Relaxed surfaces of Co5Ge2B (I4/mcm)

Miller indices refer to the conventional cell with roughly a = 8.8 Å, c = 4.4 Å. A slab's termination, or an adsorbate's site, needn't be the most stable one. Unless it was free, the lattice is the bulk crystal's, which may come from another functional.

A (100) slab (6 B, 30 Co and 12 Ge atoms, net moment 36.4 μB), relaxed in r2SCAN:
48
Lattice="4.4537 0 0 0 8.758 0 0 0 26.2557" pbc="T T F"
Ge 0 2.834 7.106
Ge 2.227 5.924 7.106
Co 0 0.536 7.212
Co 2.227 8.222 7.212
Co 2.227 1.765 8.049
Co 0 6.993 8.049
Co 1.113 4.379 8.603
Co 3.34 4.379 8.603
B 1.113 0 8.811
B 3.34 0 8.811
Co 0 1.825 9.4
Co 2.227 6.933 9.4
Ge 2.227 2.962 10.153
Ge 0 5.796 10.153
Co 2.227 0.64 10.514
Co 0 8.119 10.514
Co 0 3.768 11.426
Co 2.227 4.99 11.426
Ge 0 1.479 11.67
Ge 2.227 7.279 11.67
Co 2.227 2.635 12.477
Co 0 6.123 12.477
Co 1.113 0 13.128
Co 3.34 0 13.128
B 1.113 4.379 13.128
B 3.34 4.379 13.128
Co 0 2.635 13.778
Co 2.227 6.123 13.778
Ge 2.227 1.479 14.585
Ge 0 7.279 14.585
Co 2.227 3.768 14.83
Co 0 4.99 14.83
Co 0 0.64 15.742
Co 2.227 8.119 15.742
Ge 0 2.962 16.103
Ge 2.227 5.796 16.103
Co 2.227 1.825 16.855
Co 0 6.933 16.855
B 1.113 0 17.445
B 3.34 0 17.445
Co 1.113 4.379 17.653
Co 3.34 4.379 17.653
Co 0 1.765 18.207
Co 2.227 6.993 18.207
Co 2.227 0.536 19.044
Co 0 8.222 19.044
Ge 2.227 2.834 19.15
Ge 0 5.924 19.15

A (001) slab (10 B, 50 Co and 20 Ge atoms, net moment 58 μB), relaxed in r2SCAN:
80
Lattice="8.758 0 0 0 8.758 0 0 0 25.1543" pbc="T T F"
Co 0 4.379 6.905
Ge 1.574 2.829 7.62
B 4.379 4.379 7.631
Ge 7.184 5.929 7.62
Ge 5.896 1.493 8.053
Ge 2.862 7.265 8.053
Co 6.164 3.823 8.202
Co 2.594 4.935 8.202
Co 1.783 0.615 8.336
Co 8.229 1.863 8.252
Co 3.797 2.641 8.293
Co 4.961 6.117 8.293
Co 0.53 6.895 8.252
Co 6.975 8.143 8.336
Co 4.379 0 8.962
Co 0 4.379 9.058
B 0 0 9.214
B 4.379 4.379 9.455
Ge 2.944 1.443 10.292
Ge 7.322 2.945 10.326
Ge 1.436 5.813 10.326
Ge 5.814 7.315 10.292
Co 7.021 0.641 10.399
Co 0.627 1.718 10.429
Co 5.044 2.602 10.409
Co 2.627 3.743 10.43
Co 6.131 5.015 10.43
Co 3.714 6.156 10.409
Co 8.131 7.04 10.429
Co 1.737 8.117 10.399
Co 4.379 0 11.396
Co 0 4.379 11.418
B 0 0 11.507
B 4.379 4.379 11.472
Co 1.774 0.618 12.577
Ge 5.811 1.45 12.577
Co 8.118 1.758 12.577
Co 3.742 2.63 12.577
Ge 1.446 2.921 12.577
Co 6.106 3.757 12.577
Co 2.652 5.001 12.577
Ge 7.312 5.837 12.577
Co 5.016 6.128 12.577
Co 0.64 7 12.577
Ge 2.947 7.308 12.577
Co 6.984 8.14 12.577
B 0 0 13.647
Co 0 4.379 13.736
B 4.379 4.379 13.682
Co 4.379 0 13.759
Co 0.627 1.718 14.725
Co 5.044 2.602 14.745
Co 2.627 3.743 14.724
Co 6.131 5.015 14.724
Co 3.714 6.156 14.745
Co 8.131 7.04 14.725
Co 7.021 0.641 14.755
Ge 7.322 2.945 14.829
Ge 1.436 5.813 14.829
Co 1.737 8.117 14.755
Ge 2.944 1.443 14.862
Ge 5.814 7.315 14.862
B 4.379 4.379 15.7
B 0 0 15.941
Co 0 4.379 16.096
Co 4.379 0 16.193
Co 1.783 0.615 16.819
Co 6.975 8.143 16.819
Co 8.229 1.863 16.902
Co 3.797 2.641 16.861
Co 4.961 6.117 16.861
Co 0.53 6.895 16.902
Co 6.164 3.823 16.952
Co 2.594 4.935 16.952
Ge 5.896 1.493 17.102
Ge 2.862 7.265 17.102
Ge 1.574 2.829 17.535
B 4.379 4.379 17.523
Ge 7.184 5.929 17.535
Co 0 4.379 18.249

A (101) slab (6 B, 30 Co and 12 Ge atoms, net moment 37 μB), relaxed in r2SCAN:
48
Lattice="6.5811 0 0 0.7535 6.5378 0 0 0 25.3691" pbc="T T F"
Ge 4.864 2.18 6.996
Ge 7.019 4.313 7.42
Co 4.676 4.494 7.648
Co 2.27 2.767 7.675
Co 3.358 0.512 7.808
Co 5.814 0.129 7.965
B 1.192 0.94 8.072
Co 2.274 5.511 8.473
Co 6.579 2.34 8.965
Co 4.071 2.79 9.195
B 0.331 0.329 9.745
Ge 4.304 5.563 9.707
Co 2.283 1.168 9.764
Co 6.621 5.04 9.902
Ge 1.811 3.524 9.985
Co 4.952 0.863 10.418
Ge 5.565 3.115 11.13
Co 2.276 5.602 11.069
Co 0.675 1.545 11.528
Co 3.331 2.887 11.569
B 6.933 6.194 11.705
Co 5.036 5.318 11.929
Ge 2.873 0.676 12.168
Co 0.688 4.151 12.4
Co 5.139 1.044 12.969
Ge 2.954 4.519 13.201
Co 1.546 6.414 13.44
B 6.229 5.539 13.664
Co 2.496 2.308 13.8
Co 5.153 3.649 13.841
Ge 0.263 2.079 14.239
Co 4.305 6.13 14.3
Co 0.875 4.332 14.951
Ge 4.017 1.671 15.384
Co 5.787 0.155 15.467
Co 3.545 4.027 15.605
B 5.496 4.866 15.624
Ge 2.277 6.169 15.662
Co 1.757 2.405 16.174
Co 5.83 2.854 16.404
Co 4.307 6.221 16.897
B 4.636 4.255 17.297
Co 6.594 5.065 17.404
Co 2.47 4.683 17.561
Co 1.152 0.7 17.721
Co 3.557 2.428 17.694
Ge 5.39 0.882 17.949
Ge 0.964 3.015 18.373

A (321) slab (10 B, 50 Co and 20 Ge atoms, net moment 60 μB), relaxed in r2SCAN:
80
Lattice="6.5811 0 0 2.8135 12.1708 0 0 0 23.9971" pbc="T T F"
Ge 2.672 4.162 6.871
Co 3.208 1.906 7.246
Ge 1.584 0.137 7.31
Co 0.88 2.536 7.42
Co 6.484 7.606 7.494
Ge 7.592 9.678 7.505
B 5.403 5.928 7.574
Co 5.079 9.778 7.737
Co 7.288 5.154 7.781
Co 6.688 11.754 7.935
Ge 5.396 1.396 8.017
Co 4.948 3.923 8.002
Co 3.009 8.524 7.982
Co 3.473 5.877 8.238
B 4.704 7.48 8.191
Co 2.768 11.039 8.396
Ge 8.066 7.112 9.031
Co 2.604 3.291 9.172
Ge 6.781 3.622 9.492
B 3.834 9.62 9.474
Co 0.64 1.117 9.634
Co 5.823 6.224 9.562
Co 5.006 11.323 9.566
Co 5.892 8.746 9.733
Co 7.855 12.138 10.037
Co 3.569 7.532 10.178
Co 8.443 9.472 10.233
Ge 2.963 1.339 10.347
Ge 4.085 4.818 10.256
Co 1.758 5.102 10.403
B 3.13 11.243 10.424
Co 5.05 2.461 10.46
Ge 6.483 10.721 11.234
Co 7.605 6.971 11.395
B 6.166 0.969 11.508
Co 4.299 9.768 11.492
Co 0.877 2.69 11.614
Ge 5.296 7.345 11.693
Co 5.837 4.688 11.757
Co 1.568 0.14 11.864
Co 3.506 3.468 12.133
Co 8.632 11.091 12.24
Ge 2.592 8.433 12.304
Co 4.197 0.918 12.383
B 5.489 2.639 12.489
Co 3.588 6.011 12.506
Co 6.864 8.808 12.602
Ge 1.405 5.058 12.763
Co 6.605 1.147 13.537
B 4.757 4.535 13.573
Co 6.13 10.677 13.594
Ge 2.111 2.269 13.651
Ge 3.803 10.961 13.741
Co 6.026 6.306 13.764
Co 4.319 8.247 13.819
Co 6.614 3.641 13.96
Co 1.995 7.033 14.264
Co 4.434 2.491 14.363
Co 2.881 4.456 14.431
Co 8.646 9.554 14.435
B 4.054 6.159 14.523
Ge 7.688 12.157 14.506
Co 2.47 0.317 14.825
Ge 6.402 8.667 14.966
Co 5.12 4.74 15.601
B 3.184 8.298 15.806
Co 4.415 9.902 15.759
Ge 6.259 2.212 15.98
Co 4.879 7.254 16.016
Co 2.939 11.855 15.995
Co 1.2 4.025 16.062
Co 7.18 10.624 16.217
Co 2.808 6.001 16.261
B 2.484 9.851 16.424
Ge 6.877 6.1 16.492
Co 7.984 8.173 16.504
Co 4.194 1.072 16.577
Ge 3.49 3.471 16.687
Co 1.866 1.702 16.751
Ge 5.215 11.616 17.126

A (110) slab (4 B, 20 Co and 8 Ge atoms, net moment 24.9 μB), relaxed in r2SCAN with the first 13 atoms held:
32
Lattice="4.4537 0 0 2.2269 6.1929 0 0 0 24.9761" pbc="T T F"
B 1.113 0 10.106
B 3.34 0 10.106
Co 2.227 1.667 10.899
Co 2.227 4.526 10.899
Ge 4.454 3.096 11.124
Co 4.454 0.792 11.773
Co 4.454 5.401 11.773
Ge 2.227 1.017 13.203
Co 1.113 3.096 13.203
Co 3.34 3.096 13.203
Ge 2.227 5.176 13.203
Co 4.454 0.792 14.633
Co 4.454 5.401 14.633
Ge 4.454 0.974 6.882
Ge 4.454 5.219 6.882
Co 3.341 3.096 7.129
Co 5.566 3.096 7.129
Co 2.227 0.776 8.416
Co 2.227 5.417 8.416
Ge 2.227 3.096 9.122
Co 4.454 1.644 9.304
Co 4.454 4.549 9.304
Ge 4.454 3.096 15.316
Co 2.227 1.764 15.506
Co 2.227 4.429 15.506
B 1.113 0 16.235
B 3.34 0 16.235
Co 4.454 1.701 17.165
Co 4.454 4.492 17.165
Co 2.227 0.688 17.756
Ge 2.227 3.096 17.76
Co 2.227 5.505 17.756

A (211) slab (8 B, 40 Co and 16 Ge atoms, net moment 49.4 μB), relaxed in r2SCAN:
64
Lattice="6.5811 0 0 -2.2605 8.8245 0 0 0 26.1219" pbc="T T F"
Ge 4.224 4.36 7.137
Co 2.921 2.433 7.305
Co 1.622 4.299 7.844
Co -0.623 3.035 7.865
Ge 0.933 6.817 8.068
B 1.195 2.257 8.273
Co 3.287 5.935 8.442
Ge 4.552 1.294 8.459
Co 2.32 0.454 8.747
Co -0.78 5.327 8.816
Ge -1.732 7.744 8.905
Co 2.558 7.907 9.366
B 0.422 3.614 9.455
Co 0.027 1.4 9.689
Co 2.48 2.859 9.802
Co 1.495 5.356 10.045
Co 4.962 3.402 10.203
Co -0.041 7.251 10.558
Co 4.262 6.065 10.663
Co 4.121 0.71 10.771
B -0.416 5.141 10.883
Ge 1.763 0.928 11.117
Co 0.761 3.367 11.528
Ge 2.137 7.347 11.614
Ge 2.9 4.474 11.657
Co 4.344 8.338 11.704
Ge 5.648 1.932 12.054
Co 3.332 2.22 12.288
B -1.128 6.594 12.328
Co 5.101 4.459 12.539
Co 0.816 5.699 12.591
Co 0.064 8.287 12.887
Co 3.503 6.376 13.235
Co 5.011 0.14 13.531
Co 0.727 1.38 13.583
Co 2.496 3.619 13.834
B -1.886 8.07 13.794
Ge 0.18 3.907 14.068
Co -0.777 6.325 14.418
Ge 2.928 1.365 14.465
Ge 1.43 7.316 14.508
Co 5.066 2.471 14.594
Ge 4.064 4.911 15.005
B 6.243 0.698 15.239
Co 1.707 5.128 15.351
Co -0.695 8.599 15.459
Co 3.608 7.412 15.563
Co 0.866 2.437 15.919
Co 4.333 0.483 16.077
Co 3.347 2.98 16.32
Co -0.78 4.439 16.433
B 5.406 2.225 16.667
Co 1.009 6.756 16.756
Ge -1.282 6.919 17.217
Co 0.027 0.512 17.306
Co 3.507 5.385 17.375
Ge 1.276 4.545 17.663
Co 0.28 8.728 17.68
B 4.633 3.582 17.849
Ge 2.634 7.846 18.054
Co 4.205 1.54 18.278
Co -0.13 2.804 18.257
Co 2.907 3.406 18.817
Ge 1.604 1.479 18.985

A (112) slab (10 B, 50 Co and 20 Ge atoms, net moment 60.9 μB), relaxed in r2SCAN:
80
Lattice="6.5811 0 0 0 12.3857 0 0 0 24.4975" pbc="T T F"
Ge 4.513 5.067 7.061
Ge -0.001 9.231 7.383
B 1.011 0.058 7.656
Co 5.98 6.881 7.723
Co 5.946 11.516 7.678
Ge 1.882 3.059 7.812
Co 4.284 2.889 7.901
Co 4.346 9.287 7.923
Co 6.541 1.693 8.085
Co 6.534 4.344 8.131
Co 1.564 10.685 8.439
Ge 3.748 11.466 8.517
Ge 3.728 7.159 8.602
Co 1.536 7.941 8.586
Co 2.305 0.886 8.816
Co 2.292 5.279 8.774
B 0.417 6.089 9.24
B 0.318 0.012 9.345
Co 4.912 0.787 9.616
Co 4.929 5.411 9.656
Co 3.05 3.088 9.929
Co 5.743 7.904 9.881
Co 3.307 9.364 9.927
Co 5.757 10.695 9.938
Ge 5.481 3.088 9.95
Ge 0.957 9.296 10.497
Co 0.726 1.727 10.553
Co 0.73 4.461 10.569
Co 1.546 6.955 10.778
Co 1.57 11.589 10.799
B 6.182 0.001 11.185
Ge 2.943 1.059 11.207
Ge 2.937 5.124 11.187
B 6.193 6.185 11.181
Co 4.267 6.94 11.667
Co 4.233 11.599 11.683
Ge 4.824 9.277 11.775
Co 5.127 1.654 12.016
Co 5.104 4.518 12.024
Co 2.541 9.298 12.21
Co 2.533 3.088 12.287
Co 6.551 7.868 12.473
Co 6.528 10.732 12.481
Ge 0.25 3.108 12.723
Co 0.841 0.787 12.814
Co 0.807 5.446 12.83
B 5.462 6.201 13.317
Ge 2.138 7.262 13.31
Ge 2.131 11.326 13.29
B 5.473 12.384 13.312
Co 3.504 0.797 13.699
Co 3.528 5.43 13.719
Co 4.344 7.924 13.928
Co 4.348 10.659 13.944
Ge 4.117 3.09 14.001
Ge 6.174 9.298 14.547
Co 5.898 1.691 14.559
Co 1.767 3.021 14.571
Co 5.912 4.481 14.617
Co 2.024 9.298 14.568
Co 0.145 6.975 14.841
Co 0.163 11.598 14.882
B 4.756 12.373 15.153
B 4.657 6.297 15.258
Co 2.782 7.106 15.723
Co 2.769 11.5 15.681
Co 3.538 4.445 15.911
Ge 1.346 5.226 15.896
Ge 1.326 0.919 15.98
Co 3.51 1.7 16.059
Co 5.121 8.042 16.367
Co 5.115 10.693 16.413
Co 0.728 3.098 16.575
Co 0.79 9.497 16.597
Ge 3.192 9.326 16.685
Co 5.709 0.869 16.819
Co 5.675 5.504 16.775
B 4.063 12.327 16.841
Ge 5.075 3.155 17.115
Ge 0.561 7.318 17.436

A (111) slab (12 B, 60 Co and 24 Ge atoms, net moment 72.4 μB), relaxed in r2SCAN:
96
Lattice="9.8254 0 0 -2.0188 9.6158 0 0 0 25.0057" pbc="T T F"
Ge 1.675 2.511 6.955
Co 2.377 4.758 7.283
Co 9.284 1.469 7.417
Co -0.169 3.857 7.382
Ge 0.42 6.17 7.602
B 4.21 4.399 7.683
Co 4.356 6.356 7.667
Co 6.24 8.859 7.804
Ge 7.353 3.177 7.968
Ge 6.591 6.607 8.29
Co 4.36 0.385 8.601
Co 3.337 2.899 8.619
Co 1.494 0.92 8.653
Ge 4.119 8.528 8.745
Co 8.426 5.173 8.822
Co 2.286 6.955 8.814
Co 7.231 1.059 8.99
Ge 0.59 8.527 9.024
Co 5.532 4.525 9.07
B 3.301 5.174 9.086
B 9.294 0.403 9.158
Co -1.666 8.142 9.251
Co -0.516 2.589 9.53
Co 1.239 4.706 9.464
Ge 5.216 2.251 9.77
Co 4.427 6.592 10.253
Ge 1.647 2.629 10.388
Co 6.036 8.721 10.395
Co 3.257 0.843 10.52
Co 7.2 6.081 10.569
Co 0.293 6.733 10.555
Co 7.188 3.142 10.653
B 2.362 6.031 10.674
B 8.285 1.221 10.78
Co 3.434 4.145 10.845
Co 0.491 0.622 10.933
Co 2.385 8.178 11
Ge -0.795 4.625 11.059
Co 6.292 0.815 11.301
Ge 5.489 4.863 11.624
Ge 8.082 8.026 11.608
Co 1.32 4.757 12.042
Co 9.278 2.546 12.125
Ge 4.394 8.349 12.285
Co 0.332 8.767 12.343
B 1.388 6.85 12.395
Co 2.469 1.981 12.474
Co 5.242 2.72 12.505
Co 3.44 6.185 12.501
Co 6.213 6.924 12.532
B 7.293 2.055 12.611
Co 8.35 0.138 12.663
Ge 4.287 0.556 12.72
Co -0.596 6.359 12.881
Co 7.362 4.148 12.964
Ge 0.6 0.88 13.398
Ge 3.192 4.043 13.381
Co 2.389 8.09 13.705
Ge -0.349 4.28 13.947
Co 6.297 0.727 14.006
Co -1.635 8.283 14.073
Co 5.248 4.76 14.161
B 0.397 7.685 14.226
B 6.319 2.875 14.332
Co 1.481 2.824 14.436
Co 1.493 5.763 14.352
Co 8.388 2.172 14.451
Co 5.425 8.062 14.486
Co 2.646 0.184 14.61
Ge 7.035 6.276 14.618
Co 4.255 2.313 14.753
Ge 3.466 6.655 15.236
Co 7.443 4.199 15.542
Co -0.627 6.317 15.476
Co 0.523 0.764 15.754
B -0.612 8.502 15.848
B 5.38 3.731 15.92
Co 3.15 4.38 15.936
Ge 8.092 0.378 15.982
Co 1.45 7.846 16.016
Co 6.396 1.95 16.192
Co 0.256 3.732 16.184
Ge 4.563 0.377 16.261
Co 5.345 6.007 16.387
Co 7.187 7.985 16.353
Co 4.322 8.521 16.404
Ge 2.091 2.298 16.716
Ge 1.329 5.728 17.037
Co 2.442 0.046 17.202
Co 4.325 2.55 17.339
B 4.472 4.506 17.323
Ge 8.261 2.735 17.404
Co -0.975 5.048 17.624
Co -0.602 7.436 17.589
Co 6.305 4.148 17.723
Ge 7.007 6.394 18.051

A (110) slab (12 B, 60 Co and 24 Ge atoms, net moment 74.4 μB), relaxed in r2SCAN with the first 30 atoms held:
96
Lattice="4.4537 0 0 2.2269 18.5786 0 0 0 26.4057" pbc="T T F"
Ge 4.454 3.096 11.124
Ge 2.227 9.289 11.124
Ge 4.454 15.482 11.124
Co 4.454 0.792 11.773
Co 4.454 5.401 11.773
Co 2.227 6.985 11.773
Co 2.227 11.593 11.773
Co 4.454 13.178 11.773
Co 4.454 17.786 11.773
Ge 2.227 1.017 13.203
Co 1.113 3.096 13.203
Co 3.34 3.096 13.203
Ge 2.227 5.176 13.203
Ge 4.454 7.21 13.203
Co 1.113 9.289 13.203
Co 3.34 9.289 13.203
Ge 4.454 11.368 13.203
Ge 2.227 13.403 13.203
Co 3.34 15.482 13.203
Co 5.567 15.482 13.203
Ge 2.227 17.561 13.203
Co 4.454 0.792 14.633
Co 4.454 5.401 14.633
Co 2.227 6.985 14.633
Co 2.227 11.593 14.633
Co 4.454 13.178 14.633
Co 4.454 17.786 14.633
Ge 4.454 3.096 15.282
Ge 2.227 9.289 15.282
Ge 4.454 15.482 15.282
Ge 4.454 1.047 6.898
Ge 4.454 17.532 6.898
Ge 4.454 5.347 6.98
Ge 4.454 13.231 6.98
Co 1.109 3.186 7.146
Co 3.345 3.186 7.146
Co 3.345 15.392 7.146
Co 5.563 15.392 7.146
Co 2.227 0.771 8.39
Co 2.227 5.415 8.368
Co 2.227 13.163 8.368
Co 2.227 17.808 8.39
Co 4.454 6.914 8.661
Ge 4.454 9.289 8.714
Co 4.454 11.665 8.661
Ge 2.227 3.082 9.133
Ge 2.227 15.497 9.133
Co 4.454 1.632 9.315
Co 4.454 4.518 9.328
Co 2.227 7.867 9.262
Co 2.227 10.712 9.262
Co 4.454 14.061 9.328
Co 4.454 16.946 9.315
B 1.113 0 10.085
B 3.34 0 10.085
B 1.225 6.186 10.104
B 3.229 6.186 10.104
B 3.229 12.393 10.104
B 5.679 12.393 10.104
Co 2.227 1.653 10.915
Co 2.227 4.498 10.936
Co 4.454 7.942 10.893
Co 4.454 10.637 10.893
Co 2.227 14.081 10.936
Co 2.227 16.926 10.915
Co 2.227 1.768 15.494
Co 2.227 4.453 15.527
Co 4.454 7.879 15.47
Co 4.454 10.7 15.47
Co 2.227 14.126 15.527
Co 2.227 16.81 15.494
B 1.113 0 16.23
B 3.34 0 16.23
B 1.004 6.199 16.305
B 3.45 6.199 16.305
B 3.45 12.38 16.305
B 5.458 12.38 16.305
Co 4.454 1.692 17.143
Co 2.227 7.865 17.064
Co 2.227 10.714 17.064
Co 4.454 16.887 17.143
Co 4.454 4.512 17.156
Co 4.454 14.067 17.156
Ge 4.454 9.289 17.271
Co 2.227 0.704 17.745
Ge 2.227 3.109 17.725
Ge 2.227 15.469 17.725
Co 2.227 17.875 17.745
Co 2.227 5.49 17.763
Co 2.227 13.088 17.763
Co 4.454 6.966 18.045
Co 4.454 11.612 18.045
Co 1.12 9.289 19.256
Co 3.334 9.289 19.256
Ge 2.227 7.12 19.418
Ge 2.227 11.459 19.418
